Relaxed structures from a DFT study of interstitial H in amorphous In-Ga-Zn oxide (In:Ga:Zn = 1:1:2)

They can include metastable forms and reference structures, such as a clean host or a free molecule. Learned potentials proposed many of the starting structures, and made any amorphous part.

A periodic cell (Ga18HIn18O90Zn36, charge +1), relaxed in r2SCAN:
163
Lattice="12.7859 0 0 0 12.7859 0 0 0 12.7859" pbc="T T T"
O 12.279 4.807 0.036
O 6.093 6.424 0.132
O 11.039 7.626 0.158
Ga 12.668 8.499 0.216
Zn 10.908 11.532 0.222
O 12.495 10.339 0.407
O 4.817 12.286 0.405
In 11.559 2.368 0.643
Zn 8.482 3.176 0.617
O 2.894 5.529 0.644
O 6.783 9.671 0.712
O 9.603 10.277 0.948
O 7.871 12.652 0.864
O 6.627 2.632 0.978
In 10.468 5.611 0.995
Zn 7.236 7.766 1.096
O 1.337 0.126 1.166
O 2.764 10.398 1.21
O 11.139 0.375 1.282
Ga 1.06 11.14 1.339
In 0.99 5.4 1.39
Zn 6.222 0.675 1.458
Ga 7.961 10.949 1.458
O 10.13 3.529 1.616
In 4.625 6.312 1.6
O 0.86 7.733 1.596
Zn 10.074 8.607 1.746
O 8.962 7.016 1.785
O 0.382 2.879 1.965
Zn 3.894 11.8 2.313
O 11.873 5.694 2.623
O 4.772 4.615 2.739
In 2.316 8.957 2.784
In 1.397 1.254 2.913
Zn 6.245 3.401 2.882
O 6.41 7.257 2.864
Ga 10.835 0.33 3.047
O 5.416 0.057 3.14
O 3.606 7.371 3.077
O 0.74 10.442 3.088
O 7.913 4.246 3.211
O 3.16 2.26 3.284
Zn 8.008 6.133 3.295
Zn 12.516 7.329 3.304
O 7.663 10.731 3.258
Zn 12.53 3.95 3.449
O 1.657 4.916 3.36
Zn 9.52 3.293 3.489
O 11.058 8.641 3.514
O 9.376 1.274 3.632
Ga 3.302 4.012 3.597
O 4.022 10.062 3.612
O 2.749 12.594 3.791
O 12.316 1.032 3.924
O 10.684 11.442 3.886
In 5.329 8.489 4.087
Ga 12.036 10.148 4.095
Ga 4.224 1.085 4.429
Zn 2.597 6.396 4.522
O 1.187 7.728 4.537
Ga 8.997 10.825 4.455
O 5.557 2.482 4.568
O 11.078 3.623 4.622
Zn 6.258 11.612 4.612
O 9.086 6.393 4.985
Zn 3.344 11.24 5.044
Zn 10.102 8.063 5.33
Ga 8.854 1.016 5.352
O 3.351 4.728 5.368
Zn 10.773 5.308 5.409
O 6.292 9.729 5.49
O 8.172 12.139 5.596
Ga 12.079 1.29 5.713
O 4.442 7.45 5.728
O 9.363 9.717 5.832
O 4.836 12.421 5.756
O 8.105 2.573 5.924
O 12.293 9.644 5.871
O 3.197 1.617 6.082
Ga 6.33 3.055 6.095
Zn 7.729 6.199 6.276
O 0.144 12.526 6.318
O 11.382 6.928 6.368
O 2.614 10.07 6.396
O 10.372 1.252 6.489
O 6.457 4.85 6.519
Zn 4.721 5.694 6.49
In 0.456 7.878 6.533
O 0.523 2.356 6.579
Ga 3.594 8.565 6.926
Zn 1.67 0.693 7.047
Zn 9.454 3.259 7.008
In 2.669 3.482 6.973
H 2.574 10.752 7.143
Ga 6.532 9.155 7.209
Zn 8.76 10.995 7.214
O 10.847 4.439 7.251
O 2.258 7.457 7.425
In 12.149 11.023 7.363
O 7.523 7.629 7.495
In 4.396 0.592 7.654
O 5.782 2.246 7.692
O 1.089 4.703 7.741
O 3.97 4.941 8.143
O 4.876 9.099 8.085
O 2.588 12.052 8.088
In 12.415 3.284 8.222
O 10.361 11.446 8.285
O 7.403 10.315 8.354
In 11.135 6.111 8.479
In 10.003 0.73 8.609
O 2.916 2.089 8.611
O 7.987 0.218 8.667
O 0 7.318 8.755
O 9.174 2.683 8.863
In 2.189 5.974 8.927
O 0.491 10.232 8.922
O 11.942 1.342 9.039
In 7.136 2.07 9.263
O 5.236 12.354 9.335
Zn 5.472 4.828 9.412
Zn 7.852 7.336 9.354
Zn 4.588 10.38 9.454
Ga 1.847 11.357 9.644
Ga 7.015 11.651 9.616
O 9.522 6.232 9.735
O 11.569 4.334 9.87
Ga 12.602 8.784 9.871
O 6.242 6.464 10.057
O 10.843 9.077 10.215
Zn 10.111 10.828 10.222
Ga 3.144 2.776 10.271
O 7.198 3.909 10.379
O 1.905 4.189 10.503
O 3.223 6.804 10.501
O 3.009 10.267 10.545
In 9.504 3.961 10.55
Ga 12.283 0.634 10.71
O 1.047 12.462 10.822
O 4.559 3.863 10.934
O 5.904 10.381 10.887
O 8.374 11.411 10.925
O 6.651 1.224 11.149
Zn 0.142 4.001 11.232
O 10.859 12.377 11.188
Zn 4.934 0.271 11.345
Zn 5.108 7.32 11.288
Zn 10.014 7.646 11.257
O 8.128 7.954 11.285
O 0.725 8.315 11.386
Zn 2.62 8.494 11.358
O 3.388 1.432 11.475
Zn 7.42 5.86 11.606
Zn 7.604 9.731 11.634
Zn 3.214 5.185 11.65
O 0.065 2.02 11.808
Zn 8.503 0.502 11.925
O 9.548 2.22 11.938
Zn 6.042 3.014 11.928
Zn 1.817 0.825 12.273
O 8.975 4.983 12.342
O 4.138 8.347 12.575
In 4.758 10.28 12.72

A periodic cell (Ga18HIn18O90Zn36, charge +1), relaxed in HSE06:
163
Lattice="12.7859 0 0 0 12.7859 0 0 0 12.7859" pbc="T T T"
O 12.341 4.902 0.031
O 6.085 6.448 0.161
O 11.044 7.639 0.155
Ga 12.674 8.503 0.199
Zn 10.92 11.517 0.231
O 12.513 10.334 0.413
O 4.809 12.273 0.394
Zn 8.481 3.212 0.645
O 2.92 5.555 0.644
In 11.542 2.309 0.657
O 6.788 9.682 0.717
O 7.861 12.643 0.866
O 6.619 2.622 0.962
In 10.502 5.617 0.97
O 9.603 10.274 0.96
Zn 7.22 7.785 1.142
O 1.352 0.107 1.173
O 2.77 10.391 1.23
O 11.145 0.345 1.315
Zn 6.21 0.665 1.445
In 1.017 5.49 1.38
Ga 1.069 11.126 1.355
Ga 7.971 10.951 1.468
O 10.174 3.542 1.589
In 4.637 6.292 1.628
O 0.867 7.754 1.591
Zn 10.079 8.599 1.743
O 8.965 7.01 1.769
O 0.347 2.815 1.969
Zn 3.887 11.797 2.317
O 11.882 5.718 2.604
O 4.761 4.602 2.754
In 2.328 8.958 2.786
In 1.394 1.237 2.913
Zn 6.24 3.39 2.873
O 6.401 7.252 2.899
O 5.408 0.048 3.135
Ga 10.865 0.317 3.08
O 7.932 4.229 3.096
O 3.598 7.367 3.074
O 0.74 10.418 3.095
O 3.141 2.249 3.297
O 1.659 4.913 3.316
Zn 8.025 6.115 3.276
Zn 12.514 7.345 3.306
O 7.683 10.738 3.265
Zn 12.508 3.961 3.385
Zn 9.535 3.289 3.463
O 11.054 8.644 3.522
O 9.406 1.271 3.634
Ga 3.283 3.998 3.591
O 4.018 10.041 3.627
O 2.746 12.59 3.793
O 10.699 11.434 3.909
O 12.342 1.002 3.963
In 5.31 8.474 4.111
Ga 12.041 10.134 4.109
Ga 4.221 1.077 4.428
Zn 2.575 6.383 4.503
Ga 9.008 10.831 4.465
O 5.564 2.466 4.56
O 11.077 3.649 4.597
O 1.174 7.712 4.556
Zn 6.261 11.61 4.606
O 9.063 6.381 4.984
Zn 3.352 11.236 5.047
Ga 8.868 1.025 5.345
Zn 10.082 8.051 5.324
O 3.311 4.713 5.362
Zn 10.767 5.31 5.412
O 6.281 9.719 5.488
O 8.192 12.15 5.593
Ga 12.102 1.283 5.743
O 4.416 7.447 5.741
O 9.362 9.713 5.829
O 4.838 12.428 5.751
O 8.122 2.587 5.898
O 12.31 9.643 5.883
O 3.201 1.617 6.091
Ga 6.342 3.042 6.081
Zn 7.701 6.215 6.275
O 11.367 6.927 6.362
O 2.626 10.077 6.411
O 0.147 12.539 6.385
O 10.381 1.264 6.486
O 6.444 4.843 6.455
Zn 4.705 5.67 6.461
In 0.436 7.859 6.543
O 0.521 2.365 6.613
Ga 3.575 8.56 6.942
Zn 9.467 3.247 7.013
In 2.664 3.472 6.975
Zn 1.68 0.707 7.096
H 2.59 10.757 7.149
Ga 6.514 9.163 7.211
Zn 8.764 10.991 7.213
O 10.852 4.444 7.259
In 12.153 11.01 7.367
O 2.231 7.473 7.46
O 7.493 7.633 7.496
In 4.41 0.596 7.639
O 5.812 2.227 7.674
O 1.107 4.694 7.769
O 3.985 4.928 8.134
O 4.864 9.1 8.086
O 2.607 12.055 8.099
In 12.41 3.304 8.239
O 7.391 10.328 8.339
O 10.371 11.46 8.271
In 11.116 6.109 8.484
In 10.01 0.737 8.586
O 2.937 2.091 8.607
O 8.009 0.219 8.671
O 12.729 7.346 8.73
O 9.173 2.678 8.861
In 2.235 5.953 8.918
O 0.476 10.248 8.933
O 11.918 1.372 9.055
In 7.143 2.054 9.253
Zn 7.841 7.322 9.349
O 5.25 12.361 9.306
Zn 5.479 4.815 9.434
Zn 4.588 10.403 9.445
Ga 1.839 11.367 9.639
Ga 7.021 11.657 9.608
O 9.515 6.241 9.726
O 11.549 4.334 9.881
Ga 12.592 8.791 9.865
O 6.252 6.443 10.087
O 10.845 9.101 10.232
Zn 10.117 10.853 10.211
Ga 3.14 2.764 10.273
O 7.2 3.874 10.363
O 1.899 4.164 10.512
O 3.217 6.785 10.503
O 3.001 10.277 10.52
In 9.483 3.941 10.557
Ga 12.27 0.644 10.709
O 1.043 12.493 10.794
O 4.551 3.848 10.933
O 5.903 10.413 10.883
O 8.375 11.412 10.915
O 6.641 1.207 11.125
Zn 10.01 7.668 11.248
O 10.874 12.372 11.205
Zn 4.923 0.262 11.33
Zn 0.127 4.008 11.251
Zn 5.1 7.304 11.3
O 8.124 7.967 11.278
Zn 2.622 8.504 11.321
O 0.723 8.321 11.371
O 3.377 1.422 11.472
Zn 7.451 5.929 11.649
Zn 7.596 9.744 11.635
Zn 3.2 5.161 11.654
O 0.034 2.023 11.822
Zn 8.473 0.508 11.929
O 9.525 2.223 11.95
Zn 6.051 2.999 11.908
Zn 1.802 0.82 12.273
O 8.992 4.994 12.332
O 4.136 8.382 12.538
In 4.776 10.284 12.714

A periodic cell (Ga18In18O90Zn36), relaxed in r2SCAN:
162
Lattice="12.7859 0 0 0 12.7859 0 0 0 12.7859" pbc="T T T"
O 12.271 4.792 0.04
O 6.055 6.459 0.169
O 11.039 7.622 0.152
Ga 12.672 8.496 0.223
Zn 10.917 11.529 0.202
O 12.5 10.335 0.419
O 4.814 12.311 0.374
In 11.55 2.374 0.629
Zn 8.473 3.145 0.594
O 2.887 5.607 0.683
O 6.78 9.67 0.706
O 9.589 10.282 0.904
O 7.837 12.665 0.868
O 6.625 2.62 1.006
In 10.45 5.602 0.981
Zn 7.213 7.78 1.136
O 1.325 0.098 1.174
O 11.087 0.384 1.253
O 2.784 10.38 1.332
In 0.978 5.41 1.399
Ga 7.956 10.958 1.444
Ga 1.071 11.108 1.37
Zn 6.155 0.64 1.472
O 10.102 3.521 1.609
O 0.847 7.73 1.606
In 4.619 6.318 1.688
Zn 10.041 8.614 1.712
O 8.948 7.009 1.786
O 0.371 2.844 1.956
Zn 3.839 11.69 2.513
O 11.856 5.666 2.606
O 4.748 4.561 2.73
In 1.365 1.208 2.932
Zn 6.251 3.384 2.904
O 6.403 7.265 2.897
In 2.282 8.93 2.938
Ga 10.758 0.342 3.013
O 0.691 10.444 3.11
O 5.346 0.014 3.175
O 3.604 7.334 3.228
O 7.617 10.713 3.225
O 3.135 2.202 3.302
O 7.89 4.281 3.252
Zn 8.034 6.167 3.346
Zn 12.413 7.342 3.255
Zn 12.507 3.909 3.433
O 1.641 4.838 3.361
Zn 9.497 3.322 3.498
O 10.998 8.665 3.481
O 9.321 1.302 3.62
Ga 3.305 3.953 3.629
O 3.977 10.052 3.764
O 10.59 11.459 3.848
O 12.241 1.054 3.882
O 2.656 12.553 3.946
In 5.346 8.507 4.146
Ga 11.951 10.188 4.063
O 1.11 7.683 4.438
Ga 4.164 1.037 4.491
Zn 2.445 6.292 4.546
Ga 8.91 10.81 4.455
O 5.531 2.444 4.577
O 11.059 3.65 4.626
Zn 6.161 11.603 4.685
O 9.123 6.426 5.034
Ga 8.806 1.015 5.339
Zn 3.126 11.159 5.304
O 3.349 4.721 5.383
Zn 10.829 5.353 5.429
Zn 10.178 8.094 5.413
O 6.368 9.775 5.494
O 8.11 12.147 5.589
Ga 12.012 1.299 5.674
O 9.331 9.722 5.824
O 12.147 9.659 5.836
O 4.713 12.378 5.824
O 8.093 2.588 5.906
O 4.836 7.513 5.928
O 3.175 1.665 6.112
Ga 6.315 3.052 6.093
O 2.335 9.677 6.216
O 0.074 12.502 6.203
Zn 7.715 6.216 6.291
O 11.521 6.966 6.376
O 10.325 1.246 6.476
O 0.471 2.33 6.547
O 6.466 4.838 6.518
Zn 4.718 5.701 6.518
In 0.626 8.091 6.462
Zn 1.631 0.65 6.873
Ga 3.569 8.518 6.874
Zn 9.438 3.291 6.985
In 2.7 3.497 7.048
O 2.36 7.152 7.158
Ga 6.446 9.101 7.205
Zn 8.696 10.956 7.207
O 10.844 4.46 7.252
In 12.113 11.047 7.336
O 7.542 7.645 7.519
In 4.336 0.616 7.721
O 5.786 2.217 7.676
O 1.083 4.63 7.822
O 4.785 9.157 8.069
O 2.543 12.201 8.068
In 12.379 3.239 8.21
O 3.996 4.947 8.184
O 7.332 10.303 8.344
O 10.313 11.44 8.262
In 11.257 6.144 8.445
In 9.959 0.722 8.593
O 7.95 0.217 8.697
O 3.013 2.17 8.694
O 9.161 2.69 8.838
O 0.146 7.359 8.756
In 2.175 6 8.917
O 0.453 10.284 8.9
O 11.906 1.307 9.02
In 7.117 2.084 9.265
Zn 5.489 4.859 9.449
Zn 7.891 7.333 9.36
O 5.212 12.368 9.395
Zn 4.55 10.396 9.46
Ga 1.837 11.414 9.56
Ga 6.981 11.624 9.62
O 9.607 6.263 9.692
O 11.575 4.327 9.86
Ga 12.628 8.82 9.862
O 6.256 6.505 10.092
O 10.857 9.079 10.179
Zn 10.092 10.824 10.202
O 7.193 3.935 10.349
Ga 3.165 2.854 10.351
In 9.493 3.992 10.511
O 3.222 6.869 10.472
O 2.955 10.316 10.513
O 1.921 4.259 10.572
Ga 12.276 0.622 10.696
O 1.05 12.475 10.809
O 5.887 10.326 10.882
O 8.353 11.401 10.925
O 4.573 3.949 11.016
O 6.632 1.273 11.164
Zn 0.142 4.003 11.222
Zn 10.056 7.634 11.224
O 10.86 12.355 11.173
Zn 4.907 0.309 11.344
Zn 5.108 7.381 11.297
O 8.169 7.943 11.294
Zn 2.614 8.554 11.335
O 0.721 8.338 11.39
O 3.384 1.503 11.553
Zn 7.597 9.709 11.629
Zn 3.218 5.295 11.68
Zn 7.412 5.915 11.656
O 0.046 2.019 11.791
Zn 8.458 0.511 11.921
O 9.525 2.225 11.907
Zn 6.03 3.04 11.962
Zn 1.809 0.811 12.277
O 8.964 4.988 12.322
O 4.114 8.401 12.563
In 4.764 10.314 12.749

A periodic cell (Ga18HIn18O90Zn36, charge -1), relaxed in r2SCAN:
163
Lattice="12.7859 0 0 0 12.7859 0 0 0 12.7859" pbc="T T T"
O 12.236 4.566 0.014
O 3.947 8.235 0.04
O 11.043 7.552 0.081
Ga 12.675 8.434 0.247
In 4.819 10.118 0.212
Zn 11.076 11.456 0.228
O 4.957 12.22 0.308
O 12.678 10.289 0.436
In 11.487 2.275 0.522
O 2.833 5.541 0.51
Zn 8.457 3.154 0.56
O 6.882 9.652 0.663
Zn 7.249 7.641 0.801
O 9.687 10.216 0.752
O 6.604 2.609 0.893
In 10.407 5.553 0.907
O 7.936 12.598 0.946
In 0.919 5.514 1.235
O 1.528 12.765 1.199
O 11.194 0.299 1.263
Zn 6.267 0.659 1.431
Ga 8.101 10.852 1.429
Ga 1.265 10.974 1.417
O 3.045 10.446 1.511
O 10.086 3.453 1.568
In 4.4 6.584 1.553
O 0.705 7.593 1.634
O 8.925 7 1.67
Zn 10.059 8.573 1.674
O 0.291 2.522 1.922
O 4.701 4.71 2.529
O 11.791 5.556 2.462
Zn 4.075 11.889 2.474
O 6.241 7.301 2.554
Zn 6.219 3.555 2.777
Ga 10.938 0.33 3.037
In 1.45 1.099 2.983
O 1.564 4.721 3.091
O 0.941 10.372 3.145
O 5.502 0.217 3.183
Zn 12.414 3.795 3.173
O 7.906 4.363 3.191
Zn 7.909 6.241 3.185
O 3.214 7.361 3.241
O 7.964 10.295 3.208
O 3.169 2.218 3.293
Zn 12.28 7.181 3.303
O 11.108 8.675 3.303
Ga 3.277 4.015 3.387
In 2.938 9.375 3.41
O 4.963 10.176 3.404
O 9.513 1.367 3.531
Zn 9.56 3.46 3.485
O 10.757 11.409 3.805
Ga 12.107 10.068 3.935
O 12.441 0.768 4.04
In 6.362 8.703 4.039
O 2.84 12.54 4
Zn 2.094 6.254 4.317
Ga 4.282 1.194 4.527
O 5.586 2.637 4.494
Ga 9.108 10.829 4.503
O 11.13 3.698 4.593
Zn 6.057 11.565 4.614
O 8.114 7.393 4.798
O 0.305 6.551 5.019
Ga 8.911 1.135 5.215
O 3.179 4.749 5.165
O 8.214 12.258 5.423
O 2.925 9.707 5.479
Zn 12.299 4.82 5.711
O 12.634 9.679 5.669
O 6.782 9.971 5.654
Ga 12.203 1.259 5.778
O 8.227 2.746 5.759
O 5.147 7.465 5.785
Zn 3.007 11.615 5.757
O 4.887 12.502 5.843
Ga 6.428 3.145 6.012
Zn 9.433 8.112 6.12
O 9.753 10.065 6.055
O 3.356 1.735 6.194
Zn 4.53 5.63 6.233
Zn 7.079 6.547 6.179
O 0.358 2.73 6.279
O 10.406 1.321 6.382
O 6.338 4.889 6.578
Ga 3.782 8.515 6.562
Zn 9.685 3.438 6.735
In 0.322 7.884 6.681
In 2.443 3.476 6.757
O 0.033 12.627 6.794
O 11.018 7.524 7.003
In 11.754 10.854 7.093
O 11.075 4.54 7.235
O 2.357 7.51 7.151
Zn 8.583 11.297 7.183
Ga 6.575 9.261 7.33
O 5.951 2.23 7.55
O 0.986 4.931 7.47
O 7.776 7.827 7.527
In 4.477 0.634 7.685
O 2.719 11.945 7.763
O 4.833 9.238 7.895
Zn 1.307 0.607 8.048
O 3.789 4.875 7.955
In 12.616 3.338 8.338
O 10.266 11.586 8.331
O 7.98 0.36 8.508
In 10.009 0.898 8.451
O 0.352 9.969 8.549
O 7.421 10.444 8.462
O 1.8 2.377 8.625
In 11.124 6.14 8.57
O 9.184 2.863 8.691
In 2.172 6.09 8.783
O 0.181 7.167 8.88
O 11.84 1.498 9.091
H 4.134 1.762 9.146
In 7.179 2.253 9.18
Zn 5.221 4.995 9.233
Ga 1.807 11.008 9.158
Zn 7.909 7.264 9.373
Zn 4.588 10.233 9.52
O 5.231 12.146 9.493
Ga 7.073 11.913 9.557
O 9.518 6.165 9.83
Ga 12.603 8.724 9.848
O 11.62 4.359 9.919
O 6.244 6.423 9.89
O 1.093 12.513 9.934
Ga 3.054 2.725 10.073
O 10.839 9.061 10.173
Zn 10.085 10.838 10.179
O 2.824 10.03 10.27
O 1.94 4.28 10.426
O 3.349 6.824 10.366
O 7.299 3.859 10.515
In 9.567 3.951 10.53
Ga 12.357 0.507 10.569
O 4.555 3.826 10.743
O 8.27 11.457 10.918
O 6.657 1.167 11.004
O 5.59 9.546 11.024
Zn 0.249 3.96 11.219
Zn 5.201 7.548 11.184
O 11.047 12.201 11.192
Zn 4.837 0.292 11.328
Zn 9.975 7.675 11.264
O 8.096 7.957 11.294
O 3.261 1.469 11.446
O 0.713 8.301 11.39
Zn 2.631 8.386 11.379
Zn 3.325 5.206 11.546
Zn 7.255 5.643 11.515
Zn 7.496 9.746 11.502
O 0.128 1.847 11.75
Zn 5.982 2.97 11.833
O 9.589 2.138 11.894
Zn 8.433 0.503 11.974
O 8.917 4.923 12.329
Zn 1.787 1.019 12.459
O 5.955 6.408 12.721

A periodic cell (Ga18HIn18O90Zn36, charge -1), relaxed in HSE06:
163
Lattice="12.7859 0 0 0 12.7859 0 0 0 12.7859" pbc="T T T"
O 12.264 4.6 0.018
O 3.954 8.239 0.027
O 11.046 7.559 0.068
Ga 12.677 8.437 0.231
In 4.824 10.112 0.21
Zn 11.092 11.447 0.234
O 4.951 12.201 0.306
In 11.474 2.246 0.53
O 2.848 5.552 0.513
O 12.697 10.284 0.454
Zn 8.467 3.168 0.559
O 6.883 9.652 0.665
Zn 7.251 7.64 0.815
O 9.691 10.215 0.754
O 6.611 2.611 0.9
In 10.43 5.556 0.892
O 7.927 12.586 0.946
In 0.937 5.537 1.223
O 1.554 12.748 1.22
O 11.194 0.287 1.28
Zn 6.267 0.656 1.437
Ga 8.108 10.847 1.425
Ga 1.28 10.959 1.441
O 3.057 10.431 1.527
O 10.109 3.455 1.555
In 4.406 6.581 1.555
O 0.7 7.591 1.612
O 8.937 6.996 1.663
Zn 10.07 8.571 1.675
O 0.293 2.491 1.902
O 11.792 5.564 2.447
O 4.698 4.713 2.538
Zn 4.068 11.898 2.473
O 6.239 7.308 2.56
Zn 6.225 3.565 2.788
In 1.453 1.095 2.985
Ga 10.956 0.326 3.052
Zn 12.427 3.799 3.125
O 1.57 4.722 3.063
O 5.494 0.221 3.188
O 7.924 4.361 3.178
Zn 7.923 6.241 3.182
O 3.204 7.365 3.221
O 7.994 10.288 3.204
O 0.956 10.354 3.162
O 3.156 2.22 3.302
Zn 12.284 7.178 3.291
O 11.128 8.682 3.299
Ga 3.274 4.013 3.383
In 2.968 9.37 3.418
O 4.979 10.174 3.407
O 9.533 1.362 3.543
Zn 9.579 3.456 3.476
O 10.779 11.409 3.819
Ga 12.121 10.063 3.949
O 12.455 0.778 4.049
In 6.403 8.726 4.013
O 2.842 12.552 4.006
Zn 2.092 6.244 4.301
Ga 4.276 1.202 4.532
O 5.585 2.634 4.503
Ga 9.126 10.836 4.503
O 11.166 3.687 4.563
Zn 6.025 11.564 4.623
O 8.103 7.394 4.793
O 0.306 6.547 5.012
Ga 8.922 1.142 5.221
O 3.158 4.74 5.16
O 8.247 12.261 5.427
O 2.947 9.713 5.472
O 6.775 9.972 5.642
Zn 12.271 4.819 5.705
O 12.624 9.671 5.69
Ga 12.199 1.277 5.779
O 8.222 2.74 5.764
O 5.123 7.457 5.795
Zn 3.01 11.62 5.763
O 4.88 12.522 5.855
Ga 6.425 3.136 6.021
O 9.76 10.055 6.046
Zn 9.425 8.109 6.124
O 3.363 1.76 6.205
Zn 4.521 5.615 6.221
Zn 7.039 6.57 6.172
O 0.363 2.728 6.302
O 10.407 1.338 6.392
O 6.331 4.885 6.543
Ga 3.772 8.513 6.567
In 0.298 7.864 6.668
Zn 9.651 3.432 6.789
In 2.434 3.485 6.767
O 0.02 12.642 6.795
O 11.012 7.475 6.981
In 11.776 10.868 7.102
O 11.068 4.525 7.239
O 2.329 7.533 7.155
Zn 8.604 11.282 7.174
Ga 6.566 9.269 7.316
O 0.979 4.929 7.489
O 7.758 7.833 7.519
O 5.965 2.23 7.568
In 4.468 0.656 7.688
O 2.713 11.959 7.766
O 3.77 4.89 7.95
O 4.831 9.243 7.886
Zn 1.304 0.616 8.048
In 12.615 3.336 8.338
O 10.276 11.595 8.316
In 10.01 0.9 8.446
O 7.415 10.456 8.434
O 7.995 0.374 8.542
O 1.802 2.385 8.631
In 11.124 6.123 8.564
O 0.346 9.988 8.563
O 9.17 2.856 8.712
In 2.16 6.104 8.767
O 0.161 7.17 8.871
O 11.824 1.505 9.1
H 4.143 1.752 9.159
In 7.172 2.248 9.204
Ga 1.804 11.022 9.16
Zn 5.178 5.007 9.255
Zn 7.903 7.248 9.358
Zn 4.593 10.239 9.515
Ga 7.077 11.907 9.542
O 5.241 12.148 9.489
O 9.521 6.156 9.811
Ga 12.596 8.727 9.838
O 11.608 4.342 9.914
O 6.239 6.413 9.894
O 1.08 12.52 9.924
Ga 3.035 2.721 10.091
O 10.838 9.063 10.16
Zn 10.089 10.846 10.169
O 2.827 10.044 10.257
O 1.925 4.265 10.442
O 3.332 6.815 10.35
O 7.308 3.846 10.538
In 9.564 3.942 10.536
Ga 12.349 0.507 10.566
O 4.541 3.818 10.747
O 8.262 11.448 10.906
O 6.639 1.174 11.014
O 5.585 9.549 11.024
Zn 0.227 3.948 11.223
Zn 5.213 7.546 11.196
Zn 9.973 7.678 11.248
O 11.062 12.187 11.195
Zn 4.823 0.282 11.325
O 8.096 7.955 11.271
O 0.713 8.322 11.376
Zn 2.636 8.393 11.356
O 3.244 1.461 11.453
Zn 3.298 5.206 11.541
Zn 7.268 5.65 11.512
Zn 7.488 9.738 11.501
O 0.106 1.835 11.763
Zn 5.975 2.969 11.842
O 9.585 2.133 11.899
Zn 8.404 0.501 11.973
O 8.945 4.93 12.322
Zn 1.77 1.032 12.487
O 5.966 6.409 12.73

A periodic cell (Ga18In18O90Zn36), relaxed in r2SCAN:
162
Lattice="12.7859 0 0 0 12.7859 0 0 0 12.7859" pbc="T T T"
O 12.22 4.526 0.021
O 11.024 7.555 0.063
Ga 12.66 8.43 0.195
In 4.792 10.078 0.24
Zn 11.07 11.471 0.28
O 12.671 10.28 0.416
O 4.956 12.18 0.394
O 2.854 5.446 0.517
In 11.496 2.279 0.586
Zn 8.461 3.153 0.605
O 6.862 9.647 0.671
O 9.665 10.22 0.73
Zn 7.235 7.641 0.796
O 6.613 2.607 0.944
In 10.415 5.558 0.926
O 7.941 12.595 0.978
In 0.933 5.467 1.224
O 1.494 12.745 1.226
O 11.188 0.301 1.341
Ga 8.086 10.842 1.442
Ga 1.245 10.949 1.433
Zn 6.288 0.663 1.49
O 0.759 7.582 1.533
O 3.019 10.406 1.514
O 10.082 3.472 1.604
In 4.386 6.545 1.563
O 8.912 6.995 1.669
Zn 10.03 8.579 1.657
O 0.257 2.535 2.012
O 11.831 5.602 2.457
O 6.223 7.297 2.541
Zn 4.069 11.874 2.455
O 4.716 4.708 2.587
Zn 6.225 3.549 2.841
In 1.452 1.1 3.005
Ga 10.949 0.365 3.118
O 1.581 4.698 3.097
O 5.512 0.184 3.213
O 3.216 2.183 3.194
Zn 7.873 6.223 3.158
O 3.191 7.324 3.236
Zn 12.385 7.29 3.167
O 0.916 10.342 3.157
O 7.981 10.265 3.218
Zn 12.463 3.858 3.273
O 7.904 4.351 3.271
O 11.101 8.698 3.261
Ga 3.288 3.975 3.411
In 2.922 9.338 3.409
O 4.939 10.15 3.419
Zn 9.573 3.474 3.509
O 9.533 1.418 3.625
O 10.757 11.442 3.895
In 6.346 8.682 4.041
Ga 12.08 10.074 3.952
O 2.828 12.508 3.969
O 12.442 0.858 4.13
Zn 2.089 6.197 4.343
Ga 4.294 1.167 4.483
O 5.594 2.616 4.535
Ga 9.095 10.817 4.532
O 11.102 3.894 4.624
Zn 6.014 11.531 4.642
O 8.056 7.345 4.795
O 0.31 6.679 4.936
O 3.17 4.706 5.194
Ga 8.894 1.133 5.288
Zn 11.558 5.507 5.53
O 2.861 9.661 5.483
O 8.228 12.242 5.456
O 12.542 9.644 5.687
O 6.777 9.954 5.658
Zn 2.994 11.581 5.724
O 5.141 7.463 5.792
Ga 12.197 1.097 5.909
O 8.107 2.643 5.949
O 4.86 12.472 5.863
O 3.354 1.738 6.048
Ga 6.311 3.098 6.12
Zn 9.367 8.082 6.074
O 9.701 10.011 6.099
Zn 4.512 5.637 6.224
Zn 7.051 6.507 6.201
O 10.404 1.361 6.454
In 0.368 7.917 6.64
Ga 3.764 8.501 6.564
O 6.315 4.858 6.668
O 10.982 7.182 6.669
O 0.571 2.228 6.794
In 2.544 3.421 6.863
Zn 9.551 3.421 6.851
O 12.729 12.441 6.875
O 2.358 7.451 7.137
In 11.621 10.761 7.135
O 10.968 4.542 7.224
Zn 8.506 11.294 7.208
Ga 6.534 9.248 7.333
O 7.753 7.822 7.532
O 1.055 4.734 7.632
In 4.321 0.644 7.673
O 5.736 2.28 7.725
O 2.661 11.932 7.705
O 4.793 9.239 7.901
Zn 1.28 0.68 8.017
O 3.812 4.913 7.962
In 12.402 3.384 8.267
O 10.169 11.563 8.379
O 7.93 0.378 8.499
In 9.991 0.866 8.517
O 0.309 9.938 8.527
O 7.333 10.453 8.481
O 2.813 1.98 8.632
In 11.031 6.163 8.562
O 9.166 2.834 8.772
In 2.163 6.064 8.77
O 0.084 7.18 8.751
Ga 1.742 11.033 9.097
O 11.806 1.549 9.179
In 7.148 2.241 9.221
Zn 5.268 4.959 9.198
Zn 7.845 7.293 9.391
Zn 4.537 10.281 9.508
O 5.157 12.238 9.491
Ga 7.01 11.941 9.553
O 9.456 6.183 9.831
Ga 12.56 8.708 9.813
O 11.569 4.4 9.927
O 6.2 6.426 9.917
O 1.061 12.563 9.868
O 10.779 9.026 10.09
O 2.759 10.048 10.216
Zn 10.034 10.818 10.229
Ga 3.111 2.726 10.268
O 1.901 4.14 10.448
O 3.265 6.802 10.368
O 7.284 3.861 10.54
Ga 12.341 0.493 10.608
In 9.542 3.943 10.586
O 4.588 3.799 10.755
O 8.217 11.481 10.917
O 5.535 9.587 11.02
O 6.653 1.163 11.051
Zn 0.186 3.892 11.21
Zn 5.168 7.552 11.2
O 11.029 12.18 11.219
Zn 9.93 7.683 11.269
O 8.055 7.984 11.301
O 0.674 8.263 11.329
Zn 2.597 8.42 11.336
Zn 4.889 0.228 11.422
O 3.337 1.416 11.536
Zn 3.293 5.214 11.527
Zn 7.232 5.641 11.534
Zn 7.444 9.772 11.503
O 0.138 1.807 11.806
O 9.587 2.135 11.943
Zn 6.008 2.968 11.894
Zn 8.435 0.496 12.006
O 8.903 4.933 12.358
Zn 1.806 0.981 12.489
O 5.932 6.402 12.732
O 3.91 8.203 12.782
